Relaxed point defects in SiC (P63mc)

Each is one defect in a periodic cell, named by the atoms that it adds and removes. Nearby atoms may have rearranged, and its site needn't be the most stable one. Unless it was free, the lattice is the bulk crystal's, which may come from another functional.

As in place of one Si atom (AsC48Si47, atomic moments summing to 0.2 μB), loosely relaxed in HSE06:
96
Lattice="0 0 10.0763 9.2329 5.3306 0 0 10.6612 0" pbc="T T T"
As 0 0.003 0.001
Si 1.544 2.702 0.007
Si 4.616 2.672 0.001
Si 0.001 5.342 0.002
Si 3.079 5.337 0.002
Si 6.132 5.331 0.005
Si 1.563 7.985 0.005
Si 4.62 8.003 0.002
Si 7.689 8.035 0.004
Si 3.103 10.659 0.007
Si 6.154 10.669 0.002
Si 7.674 13.316 0.006
C 0.001 0.01 1.932
C 1.539 2.674 1.892
C 4.616 2.673 1.89
C 0 5.339 1.89
C 3.078 5.338 1.889
C 6.156 5.339 1.89
C 1.54 8.003 1.891
C 4.617 8.004 1.89
C 7.695 8.005 1.89
C 3.078 10.67 1.892
C 6.154 10.67 1.889
C 7.694 13.334 1.891
Si 0 1.808 2.544
Si 3.079 1.786 2.531
Si 4.611 4.449 2.528
Si 7.674 4.438 2.54
Si 1.539 4.455 2.528
Si -0.001 7.112 2.53
Si 3.082 7.111 2.529
Si 6.152 7.117 2.53
Si 1.558 9.77 2.541
Si 4.619 9.779 2.527
Si 7.691 9.787 2.528
Si 6.151 12.442 2.529
C 0.002 1.787 4.425
C 3.077 1.785 4.421
C 1.541 4.454 4.417
C 4.618 4.451 4.417
C 7.696 4.451 4.42
C 0.001 7.117 4.42
C 3.081 7.114 4.418
C 6.156 7.116 4.42
C 1.539 9.781 4.423
C 4.618 9.782 4.417
C 7.694 9.785 4.417
C 6.155 12.446 4.418
Si -0.001 0.009 5.044
Si 1.541 2.682 5.045
Si 4.619 2.676 5.046
Si 0.002 5.337 5.045
Si 3.08 5.339 5.045
Si 6.155 5.338 5.044
Si 1.545 8.001 5.046
Si 4.617 8.008 5.045
Si 7.694 8.011 5.045
Si 3.084 10.668 5.045
Si 6.155 10.67 5.045
Si 7.692 13.334 5.044
C 1.536 2.675 6.931
C 4.612 2.671 6.931
C 3.076 5.337 6.932
C 6.15 5.335 6.929
C 9.228 5.336 6.942
C 1.539 7.997 6.929
C 4.614 8.001 6.932
C 7.69 8.007 6.928
C 3.076 10.667 6.931
C 6.152 10.669 6.932
C 9.229 10.669 6.931
C 7.689 13.33 6.929
Si 1.548 0.901 7.535
Si 6.152 3.559 7.546
Si 7.681 6.238 7.529
Si 0.004 8.874 7.529
Si 3.077 8.89 7.548
Si 9.23 8.894 7.549
Si 3.081 3.56 7.553
Si 1.537 6.226 7.554
Si 4.618 6.227 7.556
Si 6.154 8.891 7.553
Si 4.615 11.561 7.554
Si 7.695 11.556 7.557
C 1.573 0.917 9.443
C 6.159 3.564 9.449
C 7.664 6.253 9.44
C 0.006 8.848 9.438
C 0.002 3.564 9.451
C 3.083 3.563 9.452
C 1.543 6.222 9.453
C 4.617 6.228 9.454
C 3.082 8.892 9.451
C 6.153 8.897 9.451
C 4.62 11.56 9.453
C 7.695 11.555 9.455

As in place of one Si atom (AsC48Si47, charge -1), relaxed in HSE06:
96
Lattice="0 0 10.0763 9.2329 5.3306 0 0 10.6612 0" pbc="T T T"
Si 1.506 2.668 0.025
Si 4.611 2.668 0
Si 3.07 5.333 0
Si 4.623 7.999 -0.001
Si 7.729 7.997 0.025
Si 6.162 10.666 0
As 9.229 5.764 0.167
C 1.566 2.681 1.91
C 0 5.331 1.89
C 3.081 5.335 1.889
C 6.158 5.33 1.89
C 1.544 7.989 1.89
C 4.614 7.995 1.888
C 7.669 8.012 1.908
C 3.075 10.659 1.889
C 6.153 10.666 1.888
C 4.62 13.326 1.889
C 7.691 13.32 1.89
C 0.002 10.612 2.027
Si -0.001 1.792 2.464
Si 3.079 1.783 2.524
Si 1.545 4.445 2.524
Si 4.61 4.439 2.518
Si 3.078 7.105 2.513
Si 6.149 7.114 2.523
Si 1.553 9.742 2.546
Si 4.622 9.769 2.516
Si 7.685 9.778 2.524
Si 6.154 12.437 2.513
Si 9.232 12.443 2.519
Si 7.678 15.074 2.544
C 3.078 1.776 4.417
C 4.607 4.44 4.411
C 7.683 4.442 4.431
C 1.536 4.452 4.417
C -0.001 7.117 4.416
C 3.078 7.111 4.414
C 6.152 7.107 4.416
C 9.231 7.121 4.405
C 1.548 9.773 4.432
C 4.623 9.772 4.41
C 7.695 9.784 4.418
C 6.154 12.441 4.414
Si 0 0.013 5.034
Si 1.532 2.67 5.031
Si 4.615 2.666 5.041
Si 0 5.341 5.04
Si 3.075 5.335 5.04
Si 6.144 5.331 5.034
Si 1.541 7.999 5.049
Si 4.618 7.997 5.04
Si 7.699 8.002 5.03
Si 3.089 10.661 5.035
Si 6.158 10.666 5.04
Si 7.693 13.33 5.049
C 0 0.006 6.93
C 1.541 2.674 6.918
C 4.615 2.67 6.929
C 0.001 5.341 6.923
C 3.076 5.335 6.927
C 6.142 5.331 6.911
C 1.54 8.002 6.931
C 4.618 8.001 6.929
C 7.691 8.006 6.918
C 3.091 10.662 6.912
C 6.159 10.667 6.928
C 7.694 13.333 6.93
Si 7.68 6.223 7.524
Si 1.554 11.553 7.526
Si 0 3.564 7.553
Si 3.076 3.559 7.57
Si 6.157 3.558 7.56
Si 1.538 6.227 7.566
Si 4.615 6.224 7.56
Si 0.002 8.889 7.598
Si 3.079 8.889 7.561
Si 6.158 8.892 7.57
Si 4.621 11.554 7.56
Si 7.698 11.559 7.567
C 0.001 3.58 9.435
C 7.58 6.253 9.388
C 1.653 11.584 9.395
C 3.076 3.564 9.461
C 6.155 3.553 9.453
C 1.545 6.222 9.459
C 4.609 6.225 9.455
C 0.005 8.866 9.452
C 3.082 8.882 9.454
C 6.159 8.897 9.461
C 4.63 11.556 9.455
C 7.693 11.557 9.458
Si 0.001 5.342 10.071
Si 6.128 5.319 10.073
Si 1.518 8.015 10.071
Si 3.107 10.648 10.073
Si 7.719 13.347 10.07

N in place of one Si atom (C48NSi47, charge +1), loosely relaxed in r2SCAN:
96
Lattice="0 0 10.0763 9.2329 5.3306 0 0 10.6612 0" pbc="T T T"
Si 1.491 2.652 0.02
Si 4.6 2.657 0.007
Si 3.077 5.332 0.004
Si 6.192 5.297 0.02
Si 0.001 5.351 0.008
Si 1.551 8.046 0.019
Si 4.635 7.985 0.007
Si 7.743 7.981 0.02
Si 3.043 10.627 0.019
Si 6.155 10.661 0.004
Si 7.682 13.376 0.02
C 0 0.001 1.662
C 1.541 2.671 1.89
C 4.613 2.663 1.892
C 3.077 5.33 1.89
C 6.15 5.329 1.89
C 1.541 7.992 1.889
C 4.619 7.992 1.892
C 7.69 8 1.89
C 3.084 10.661 1.889
C 6.154 10.661 1.89
C 9.231 10.666 1.892
C 7.69 13.322 1.89
Si 3.076 1.777 2.522
Si 1.535 4.447 2.525
Si 4.611 4.438 2.525
Si 7.687 4.438 2.464
Si 3.08 7.105 2.526
Si 6.153 7.105 2.522
Si 9.231 7.116 2.463
Si 1.545 9.769 2.462
Si 4.617 9.768 2.526
Si 7.693 9.776 2.525
Si 6.15 12.436 2.525
Si 9.231 12.438 2.522
C 3.079 1.778 4.413
C 1.537 4.438 4.421
C 4.62 4.444 4.421
C 7.711 4.452 4.371
C -0.001 7.106 4.413
C 3.072 7.109 4.421
C 6.152 7.107 4.413
C 9.232 7.089 4.371
C 1.521 9.783 4.37
C 4.611 9.775 4.421
C 7.692 9.768 4.421
C 6.159 12.44 4.421
Si 0.001 0.001 5.003
Si 1.538 2.655 5.03
Si 4.619 2.666 5.041
Si 3.078 5.329 5.046
Si 6.166 5.334 5.031
Si 1.53 8.004 5.029
Si 4.615 7.997 5.041
Si 7.694 7.985 5.03
Si 3.067 10.666 5.029
Si 6.155 10.661 5.047
Si 9.232 10.66 5.041
Si 7.703 13.334 5.031
C 0.001 0.001 6.883
C 1.528 2.65 6.935
C 4.614 2.664 6.928
C 0 5.334 6.928
C 3.078 5.33 6.937
C 6.175 5.33 6.937
C 1.531 8.013 6.936
C 4.62 7.994 6.928
C 7.705 7.979 6.937
C 3.06 10.661 6.935
C 6.155 10.662 6.938
C 7.704 13.344 6.936
Si 1.499 0.865 7.558
Si 3.071 3.545 7.554
Si 0.001 3.559 7.558
Si 6.152 3.551 7.558
Si 1.537 6.231 7.553
Si 4.629 6.216 7.552
Si 7.738 6.195 7.56
Si 0.002 8.934 7.559
Si 3.084 8.883 7.558
Si 6.164 8.877 7.553
Si 4.606 11.548 7.554
Si 7.698 11.561 7.554
C 4.661 6.208 9.449
C 1.528 6.264 9.45
C 6.189 8.853 9.45
C 1.359 0.785 9.517
C 3.049 3.524 9.45
C 6.139 3.545 9.454
C 0.001 3.575 9.453
C 7.884 6.109 9.522
C 3.098 8.875 9.453
C 0 9.1 9.519
C 4.576 11.541 9.451
C 7.708 11.593 9.45
N -0.001 0 10.073

N in place of one Si atom (C48NSi47, charge -1), loosely relaxed in r2SCAN:
96
Lattice="0 0 10.0763 9.2329 5.3306 0 0 10.6612 0" pbc="T T T"
Si 0 5.334 0.006
Si 3.072 5.32 0.015
Si 6.165 5.325 0.007
Si 4.635 7.982 0.016
Si 3.069 10.655 0.007
Si 6.161 10.652 0.015
Si 4.598 13.314 0.017
Si 1.476 2.624 0.06
Si 7.757 7.956 0.061
Si 0 10.622 0.051
C 0 10.491 1.84
C 4.551 2.656 1.903
C 3.082 5.321 1.897
C 6.163 5.316 1.891
C 0 5.358 1.888
C 1.576 7.966 1.882
C 4.683 7.983 1.902
C 3.071 10.644 1.889
C 6.146 10.656 1.897
C 7.656 13.294 1.882
C 1.343 2.671 2.007
C 7.888 8.005 2.008
Si 2.977 1.749 2.544
Si 4.612 4.437 2.522
Si 1.518 4.472 2.542
Si 3.108 7.095 2.52
Si 6.252 7.081 2.544
Si 1.503 9.762 2.478
Si 4.616 9.767 2.522
Si 7.711 9.807 2.542
Si 6.12 12.428 2.519
Si 9.231 12.454 2.506
Si 7.728 15.093 2.478
N 9.229 7.757 2.744
C 9.231 7.271 4.193
C 3.062 1.784 4.431
C 7.683 4.446 4.383
C 1.548 4.493 4.429
C 4.616 4.452 4.421
C -0.001 7.129 4.409
C 3.092 7.12 4.419
C 6.168 7.115 4.431
C 1.549 9.777 4.383
C 4.616 9.781 4.42
C 7.683 9.825 4.429
C 6.139 12.451 4.419
Si 0 0.053 4.876
Si 1.539 2.717 5.019
Si 4.606 2.676 5.044
Si 6.167 5.332 5.036
Si 0 5.361 5.046
Si 1.544 8.016 5.023
Si 4.628 8.006 5.044
Si 7.694 8.048 5.019
Si 3.066 10.663 5.036
Si 7.689 13.346 5.023
Si 3.089 5.351 5.051
Si 6.144 10.682 5.05
C 0 0.037 6.842
C 1.523 2.67 6.912
C 4.605 2.667 6.939
C 0 5.342 6.933
C 3.08 5.331 6.942
C 6.16 5.331 6.928
C 1.547 8.001 6.911
C 4.629 7.997 6.939
C 7.71 8.001 6.912
C 3.074 10.662 6.927
C 6.152 10.662 6.943
C 7.686 13.332 6.911
Si 1.527 0.89 7.547
Si 7.708 6.222 7.548
Si 0.001 8.9 7.515
Si 3.06 3.548 7.577
Si 0.001 3.561 7.562
Si 6.152 3.556 7.562
Si 1.541 6.229 7.561
Si 4.624 6.217 7.569
Si 3.084 8.886 7.562
Si 6.175 8.879 7.577
Si 4.611 11.548 7.569
Si 7.694 11.559 7.561
C 7.711 6.203 9.449
C 0.001 8.865 9.402
C 1.525 11.533 9.448
C 7.692 11.542 9.45
C 3.042 3.529 9.495
C 0.001 3.555 9.455
C 1.543 6.212 9.45
C 4.619 6.206 9.46
C 3.093 8.876 9.458
C 6.193 8.86 9.496
C 4.617 11.538 9.46
C 6.143 14.207 9.458
Si 1.539 7.99 10.072
Si 7.694 13.32 10.072

N in place of one Si atom (C48NSi47, atomic moments summing to 0.6 μB), loosely relaxed in r2SCAN:
96
Lattice="0 0 10.0763 9.2329 5.3306 0 0 10.6612 0" pbc="T T T"
Si 1.517 2.692 0.03
Si 4.613 2.663 0.006
Si 0.001 5.349 0.002
Si 3.104 5.321 0.004
Si 6.229 5.313 0.02
Si 4.621 7.994 0.005
Si 7.718 8.024 0.031
Si 3.004 10.644 0.02
Si 6.131 10.653 0.004
N 9.231 5.646 0.119
C 0 0.102 1.681
C 1.543 2.701 1.908
C 4.615 2.679 1.893
C 3.086 5.345 1.894
C 6.155 5.347 1.892
C 0 5.351 1.893
C 1.537 8.008 1.875
C 4.618 8.009 1.893
C 7.69 8.033 1.908
C 3.077 10.678 1.893
C 6.147 10.676 1.893
C 7.695 13.339 1.876
Si 7.708 4.468 2.447
Si 1.522 9.799 2.446
Si 3.074 1.795 2.527
Si 1.541 4.47 2.532
Si 4.622 4.454 2.527
Si 3.077 7.124 2.517
Si 6.157 7.125 2.526
Si 9.232 7.155 2.511
Si 4.609 9.785 2.527
Si 7.689 9.801 2.532
Si 6.153 12.455 2.517
Si 9.232 12.456 2.513
C -0.001 1.783 4.411
C 3.076 1.79 4.422
C 1.541 4.452 4.429
C 4.628 4.453 4.425
C 7.715 4.462 4.367
C 0 7.115 4.405
C 3.079 7.115 4.409
C 6.156 7.121 4.422
C 1.516 9.793 4.367
C 4.604 9.784 4.425
C 7.691 9.783 4.429
C 6.153 12.446 4.409
Si 0 0.008 5.028
Si 4.62 2.674 5.045
Si 0 5.344 5.046
Si 3.085 5.341 5.047
Si 6.177 5.344 5.038
Si 1.537 8.007 5.016
Si 4.613 8.004 5.044
Si 3.057 10.675 5.038
Si 6.148 10.672 5.047
Si 7.696 13.338 5.017
Si 1.538 2.671 5.054
Si 7.695 8.002 5.054
C 4.616 2.666 6.931
C 0.001 5.339 6.932
C 3.092 5.328 6.934
C 6.188 5.336 6.948
C 1.548 7.996 6.901
C 4.617 7.996 6.931
C 0 10.637 6.916
C 3.046 10.667 6.949
C 6.142 10.659 6.934
C 7.686 13.326 6.901
C 1.53 2.655 6.954
C 7.704 7.986 6.955
Si 1.481 0.868 7.603
Si 3.078 3.548 7.565
Si 0.001 3.568 7.574
Si 1.55 6.223 7.555
Si 4.638 6.218 7.561
Si 7.754 6.2 7.604
Si 0.001 8.859 7.555
Si 3.073 8.881 7.559
Si 6.157 8.879 7.565
Si 4.597 11.549 7.562
Si 7.686 11.553 7.555
Si 6.163 14.212 7.559
C 1.568 6.206 9.45
C 0.002 8.706 9.381
C 3.075 3.537 9.459
C 0.002 3.583 9.466
C 4.676 6.212 9.457
C 3.076 8.877 9.454
C 6.16 8.869 9.458
C 4.561 11.546 9.457
C 7.668 11.533 9.45
C 6.161 14.208 9.454
C 1.337 0.867 9.57
C 7.9 6.2 9.571
Si 1.535 7.985 10.063
Si 7.7 13.316 10.064

N in place of one Si atom (C48NSi47, charge +1), loosely relaxed in HSE06:
96
Lattice="0 0 10.0763 9.2329 5.3306 0 0 10.6612 0" pbc="T T T"
Si 1.497 2.647 0.015
Si 0.001 5.35 0.004
Si 3.08 5.33 -0.001
Si 6.194 5.299 0.015
N 9.227 5.33 -0.001
Si 1.545 8.044 0.016
Si 4.633 7.989 0.005
Si 7.74 7.979 0.016
Si 3.04 10.635 0.016
Si 6.156 10.663 0
Si 4.601 13.316 0.005
Si 7.687 13.374 0.015
C 9.231 5.329 1.662
C 1.538 2.667 1.888
C 4.613 2.665 1.891
C 0.001 5.332 1.89
C 3.078 5.332 1.886
C 6.15 5.331 1.887
C 1.54 7.993 1.888
C 4.618 7.996 1.891
C 7.694 8 1.888
C 3.078 10.659 1.888
C 6.156 10.662 1.887
C 7.69 13.324 1.887
Si 3.076 1.776 2.522
Si 1.539 4.444 2.524
Si 4.611 4.44 2.524
Si 7.687 4.44 2.465
Si 3.08 7.106 2.524
Si 6.154 7.109 2.522
Si 9.231 7.108 2.465
Si 1.538 9.771 2.466
Si 4.619 9.773 2.523
Si 7.693 9.777 2.524
Si 6.149 12.436 2.524
Si 9.23 12.437 2.521
C 0.001 1.755 4.371
C 3.079 1.777 4.413
C 1.54 4.436 4.419
C 4.62 4.446 4.42
C 7.709 4.452 4.371
C 3.072 7.113 4.419
C 6.154 7.11 4.414
C 1.521 9.782 4.372
C 4.611 9.777 4.419
C 7.695 9.766 4.42
C 6.159 12.441 4.42
C 9.231 12.436 4.413
Si -0.001 -0.001 5.008
Si 1.536 2.654 5.031
Si 4.619 2.668 5.04
Si 0.002 5.327 5.04
Si 3.077 5.333 5.044
Si 6.166 5.335 5.031
Si 1.53 8.004 5.032
Si 4.614 7.999 5.041
Si 7.699 7.984 5.031
Si 3.067 10.664 5.032
Si 6.157 10.661 5.043
Si 7.702 13.335 5.031
C 0.001 -0.001 6.89
C 1.531 2.649 6.937
C 4.614 2.663 6.928
C 0.001 5.334 6.928
C 3.078 5.333 6.936
C 6.175 5.33 6.936
C 1.529 8.014 6.938
C 4.62 7.995 6.929
C 7.706 7.979 6.937
C 3.058 10.661 6.937
C 6.157 10.66 6.935
C 7.702 13.343 6.936
Si 1.501 0.867 7.565
Si 3.072 3.548 7.555
Si 0.003 3.559 7.559
Si 6.151 3.552 7.559
Si 1.537 6.231 7.556
Si 4.629 6.218 7.556
Si 7.734 6.196 7.564
Si 3.083 8.882 7.559
Si 6.166 8.876 7.556
Si 4.608 11.547 7.554
Si 7.699 11.56 7.554
Si 9.232 14.26 7.565
C 1.352 0.781 9.521
C 3.051 3.523 9.451
C 6.141 3.544 9.456
C 0.003 3.571 9.456
C 7.884 6.111 9.521
C 4.661 6.211 9.453
C 1.53 6.261 9.453
C 3.092 8.879 9.457
C 6.187 8.855 9.452
C 0 9.102 9.522
C 4.576 11.54 9.45
C 7.708 11.592 9.45

N in place of one Si atom (C48NSi47, atomic moments summing to 0.6 μB), relaxed in HSE06:
96
Lattice="0 0 10.0763 9.2329 5.3306 0 0 10.6612 0" pbc="T T T"
Si 1.516 2.687 0.025
Si 4.613 2.664 0.005
Si 3.109 5.318 0.003
Si 6.23 5.317 0.018
Si 0.001 5.352 0.001
Si 4.62 7.994 0.005
Si 7.718 8.019 0.025
Si 3.002 10.649 0.018
Si 6.126 10.65 0.003
N 9.231 5.642 0.117
C 0 0.102 1.679
C 1.542 2.7 1.904
C 4.615 2.68 1.894
C -0.001 5.349 1.893
C 3.085 5.344 1.893
C 6.157 5.346 1.892
C 1.538 8.009 1.876
C 4.617 8.01 1.893
C 7.691 8.031 1.905
C 3.075 10.677 1.893
C 6.147 10.675 1.893
C 7.694 13.34 1.876
Si 7.713 4.47 2.447
Si 1.517 9.802 2.446
Si 3.073 1.795 2.526
Si 1.541 4.468 2.533
Si 4.622 4.456 2.528
Si 3.078 7.123 2.517
Si 6.157 7.126 2.526
Si 9.231 7.151 2.511
Si 4.609 9.786 2.528
Si 7.688 9.799 2.533
Si 6.152 12.454 2.517
Si 9.231 12.456 2.511
C 0 1.78 4.411
C 3.077 1.79 4.422
C 1.541 4.451 4.43
C 4.628 4.456 4.426
C 7.715 4.464 4.366
C -0.001 7.114 4.405
C 3.078 7.117 4.41
C 6.155 7.12 4.422
C 1.517 9.795 4.366
C 4.604 9.787 4.426
C 7.692 9.781 4.43
C 6.154 12.448 4.41
Si 0 0.006 5.031
Si 4.621 2.676 5.044
Si 0 5.343 5.047
Si 3.084 5.342 5.046
Si 6.178 5.344 5.04
Si 1.536 8.01 5.016
Si 4.613 8.006 5.044
Si 3.056 10.675 5.04
Si 6.15 10.672 5.046
Si 7.697 13.34 5.016
Si 1.537 2.669 5.053
Si 7.697 7.999 5.052
C 4.616 2.667 6.932
C 0.001 5.338 6.933
C 3.085 5.331 6.934
C 1.55 7.998 6.899
C 4.617 7.998 6.932
C 0 10.638 6.922
C 6.149 10.661 6.934
C 7.685 13.328 6.9
C 1.53 2.653 6.953
C 6.184 5.339 6.95
C 7.703 7.984 6.953
C 3.05 10.67 6.95
Si 1.485 0.869 7.607
Si 3.077 3.549 7.563
Si 0.001 3.565 7.573
Si 1.546 6.228 7.558
Si 4.633 6.219 7.562
Si 7.75 6.2 7.607
Si 0.001 8.856 7.552
Si 3.073 8.884 7.56
Si 6.158 8.88 7.563
Si 4.603 11.551 7.562
Si 7.69 11.558 7.558
Si 6.163 14.214 7.56
C 0.002 8.7 9.379
C 3.075 3.535 9.458
C 0.002 3.584 9.467
C 1.573 6.202 9.454
C 4.676 6.214 9.456
C 3.075 8.879 9.456
C 6.159 8.868 9.457
C 4.56 11.547 9.457
C 7.664 11.529 9.454
C 6.162 14.21 9.456
C 1.336 0.864 9.57
C 7.9 6.197 9.571
Si 1.537 7.981 10.063
Si 7.697 13.312 10.063

N in place of one Si atom (C48NSi47, charge -1), relaxed in HSE06:
96
Lattice="0 0 10.0763 9.2329 5.3306 0 0 10.6612 0" pbc="T T T"
Si 1.519 2.687 0.025
Si 3.117 5.31 0.002
Si 6.248 5.306 0.01
Si 4.617 7.985 0.001
Si 7.714 8.021 0.024
Si 2.985 10.637 0.01
Si 6.117 10.643 0.001
Si 4.616 13.319 0.002
N 9.23 5.95 0.225
C 0.001 0.121 1.693
C 1.546 2.7 1.908
C 4.616 2.673 1.893
C -0.001 5.346 1.89
C 3.092 5.337 1.895
C 6.163 5.34 1.888
C 1.541 7.999 1.868
C 4.617 8.003 1.893
C 7.686 8.032 1.907
C 3.069 10.672 1.888
C 6.14 10.668 1.894
C 7.694 13.33 1.867
Si 7.726 4.463 2.432
Si 1.504 9.794 2.431
Si 3.072 1.791 2.524
Si 4.628 4.45 2.525
Si 1.542 4.465 2.53
Si -0.001 7.125 2.505
Si 3.074 7.118 2.511
Si 6.159 7.12 2.524
Si 9.231 7.152 2.512
Si 4.602 9.78 2.524
Si 7.687 9.797 2.53
Si 6.158 12.449 2.511
C -0.001 1.793 4.416
C 3.075 1.787 4.423
C 1.542 4.452 4.43
C 4.63 4.453 4.425
C 7.718 4.464 4.358
C 0 7.113 4.401
C 3.081 7.114 4.406
C 6.157 7.118 4.423
C 1.513 9.795 4.358
C 4.602 9.784 4.425
C 7.69 9.783 4.43
C 6.152 12.445 4.406
Si -0.001 0.011 5.031
Si 4.621 2.672 5.044
Si 0 5.345 5.047
Si 3.085 5.34 5.047
Si 6.183 5.339 5.04
Si 1.537 8.011 5.014
Si 4.613 8.003 5.044
Si 3.051 10.671 5.04
Si 6.148 10.672 5.047
Si 7.697 13.341 5.014
Si 1.536 2.67 5.059
Si 7.698 8.001 5.059
C 4.615 2.664 6.931
C 0.001 5.339 6.932
C 3.086 5.328 6.934
C 6.186 5.336 6.949
C 1.553 7.997 6.89
C 4.618 7.994 6.931
C 6.148 10.659 6.934
C 7.682 13.328 6.89
C 9.231 15.961 6.915
C 1.531 2.65 6.957
C 7.701 7.983 6.957
C 3.047 10.668 6.95
Si 1.475 0.859 7.616
Si 3.077 3.547 7.569
Si 0.001 3.566 7.573
Si 1.546 6.232 7.566
Si 4.636 6.215 7.563
Si 7.758 6.192 7.616
Si 0.002 8.84 7.591
Si 3.068 8.879 7.561
Si 6.157 8.88 7.569
Si 4.6 11.547 7.564
Si 7.69 11.562 7.566
Si 6.168 14.209 7.56
C 0.003 8.664 9.365
C 3.083 3.535 9.461
C 0.002 3.583 9.463
C 1.59 6.182 9.457
C 4.687 6.204 9.457
C 3.074 8.863 9.453
C 6.148 8.871 9.46
C 4.55 11.541 9.457
C 7.646 11.51 9.458
C 6.164 14.196 9.453
C 1.343 0.884 9.574
C 7.891 6.218 9.573
Si 1.503 7.979 10.038
Si 7.734 13.311 10.038
Si 0.001 5.351 10.068

O in place of one C atom (C47OSi48), loosely relaxed in r2SCAN:
96
Lattice="0 0 10.0763 9.2329 5.3306 0 0 10.6612 0" pbc="T T T"
Si 1.541 2.655 0.014
Si 0.002 5.323 0.002
Si 3.087 5.322 0.004
Si 4.623 7.986 0.002
Si 7.693 7.99 0.014
Si 6.149 10.652 0.003
Si 4.613 13.318 0.003
O 0.013 10.239 1.721
C 1.565 2.701 1.887
C 4.612 2.665 1.888
C 0.002 5.327 1.885
C 3.093 5.338 1.888
C 6.191 5.323 1.881
C 1.549 7.961 1.878
C 4.62 7.995 1.888
C 7.657 8.046 1.883
C 3.048 10.658 1.881
C 6.132 10.67 1.888
C 7.684 13.3 1.88
Si 3.064 1.783 2.512
Si 1.545 4.449 2.526
Si 4.624 4.435 2.517
Si -0.001 7.088 2.506
Si 3.091 7.097 2.516
Si 6.167 7.113 2.511
Si 1.587 9.695 2.511
Si 4.604 9.77 2.519
Si 7.686 9.784 2.525
Si 6.136 12.432 2.516
Si 7.655 15.04 2.516
Si 9.216 7.347 2.609
C 3.069 1.781 4.412
C 1.546 4.449 4.419
C 4.621 4.445 4.411
C 3.08 7.109 4.41
C 6.16 7.112 4.41
C 1.52 9.777 4.379
C 4.608 9.776 4.412
C 7.682 9.782 4.419
C 6.149 12.441 4.41
C 9.232 12.432 4.404
C 7.708 15.106 4.381
C 9.231 7.148 4.463
Si 4.614 2.667 5.036
Si -0.001 5.324 5.038
Si 3.082 5.333 5.04
Si 6.161 5.337 5.028
Si 9.231 5.352 5.02
Si 1.537 7.989 5.026
Si 4.617 7.998 5.035
Si 3.07 10.666 5.029
Si 6.148 10.665 5.04
Si 7.695 13.318 5.027
Si 1.542 2.684 5.064
Si 7.688 8.016 5.064
C 1.545 2.661 6.948
C 0 5.324 6.926
C 3.085 5.324 6.927
C 6.166 5.323 6.921
C 1.541 7.986 6.912
C 4.617 7.99 6.924
C 7.688 7.991 6.949
C 0 10.648 6.918
C 3.068 10.653 6.921
C 6.147 10.656 6.927
C 4.616 13.322 6.924
C 7.692 13.316 6.912
Si 0.001 8.863 7.534
Si 0.002 3.548 7.568
Si 3.083 3.55 7.568
Si 1.544 6.207 7.553
Si 4.625 6.213 7.555
Si 7.701 6.211 7.56
Si 3.078 8.875 7.551
Si 6.151 8.88 7.567
Si 1.535 11.541 7.56
Si 4.611 11.544 7.554
Si 7.692 11.538 7.554
Si 6.158 14.206 7.551
C 1.548 6.202 9.446
C 4.629 6.211 9.45
C 0.003 8.846 9.423
C 3.079 8.873 9.45
C 4.611 11.542 9.45
C 7.691 11.533 9.447
C 6.16 14.202 9.448
C 0.003 3.543 9.462
C 3.081 3.546 9.458
C 7.715 6.195 9.477
C 6.157 8.877 9.456
C 1.527 11.527 9.473
Si 0.005 10.602 10
Si 6.159 5.319 10.073
Si 1.544 7.968 10.066
Si 3.078 10.652 10.073
Si 7.693 13.3 10.066

O in place of one C atom (C47OSi48, charge +1, atomic moments summing to 0.4 μB), loosely relaxed in r2SCAN:
96
Lattice="0 0 10.0763 9.2329 5.3306 0 0 10.6612 0" pbc="T T T"
Si 4.618 7.99 0.008
Si 7.704 7.99 0.01
Si 6.161 10.662 0.008
C 1.557 2.656 1.887
C 0.007 5.327 1.887
C 3.082 5.321 1.883
C 6.161 5.325 1.888
C 1.548 7.989 1.88
C 4.624 7.987 1.895
C 7.728 7.975 1.942
C 0.016 10.648 1.887
C 3.089 10.654 1.883
C 6.166 10.658 1.894
C 4.626 13.321 1.88
C 7.705 13.326 1.883
Si 0.051 1.745 2.442
Si 1.543 4.44 2.504
Si 4.62 4.434 2.514
Si 0.008 7.106 2.514
Si 3.082 7.097 2.518
Si 6.155 7.095 2.526
Si 1.561 9.755 2.508
Si 4.627 9.765 2.52
Si 7.703 9.778 2.525
Si 3.103 12.425 2.509
Si 6.165 12.438 2.518
Si 7.696 15.098 2.505
O 0.321 1.588 4.262
C 1.519 4.402 4.401
C 4.621 4.44 4.41
C 7.717 4.478 4.402
C 0.004 7.103 4.411
C 3.065 7.09 4.412
C 6.117 7.091 4.413
C 1.565 9.752 4.406
C 4.623 9.767 4.414
C 7.685 9.821 4.411
C 3.108 12.426 4.407
C 6.164 12.459 4.412
Si 1.631 2.666 5.033
Si 3.082 5.319 5.037
Si 6.155 5.331 5.045
Si 1.546 7.975 5.04
Si 0.046 10.578 5.033
Si 3.101 10.648 5.041
Si 9.231 10.66 5.044
Si 4.638 13.333 5.04
Si 7.707 13.331 5.037
Si 4.597 7.994 5.05
Si 6.145 10.68 5.051
Si 7.426 8.156 5.169
C 0.006 0.025 6.89
C 1.52 2.646 6.888
C 3.073 5.325 6.92
C 6.158 5.333 6.927
C 1.54 7.994 6.924
C 4.612 7.991 6.936
C 3.086 10.656 6.924
C 6.156 10.667 6.937
C 9.231 10.656 6.926
C 4.617 13.326 6.924
C 7.697 13.333 6.92
C 7.676 8.004 6.99
Si 3.081 3.551 7.543
Si 0.004 8.884 7.542
Si 1.553 11.542 7.549
Si 6.157 3.554 7.557
Si 1.538 6.217 7.557
Si 4.613 6.216 7.56
Si 7.692 6.221 7.561
Si 3.08 8.878 7.562
Si 6.138 8.894 7.584
Si 9.23 8.884 7.559
Si 4.623 11.552 7.562
Si 7.694 11.555 7.56
C 3.077 3.547 9.439
C 1.542 6.217 9.449
C 0.007 8.889 9.438
C 1.544 11.547 9.441
C 6.16 14.213 9.449
C 0.007 3.551 9.454
C 4.62 6.214 9.453
C 7.701 6.215 9.456
C 3.083 8.881 9.453
C 6.157 8.884 9.485
C 4.622 11.547 9.453
C 7.7 11.55 9.453
Si 1.546 2.661 10.06
Si 0.004 5.332 10.074
Si 3.079 5.326 10.069
Si 6.156 5.326 10.074
Si 1.544 7.993 10.068
Si 0.007 10.656 10.06
Si 3.086 10.655 10.07
Si 4.621 13.323 10.068
Si 7.699 13.327 10.069
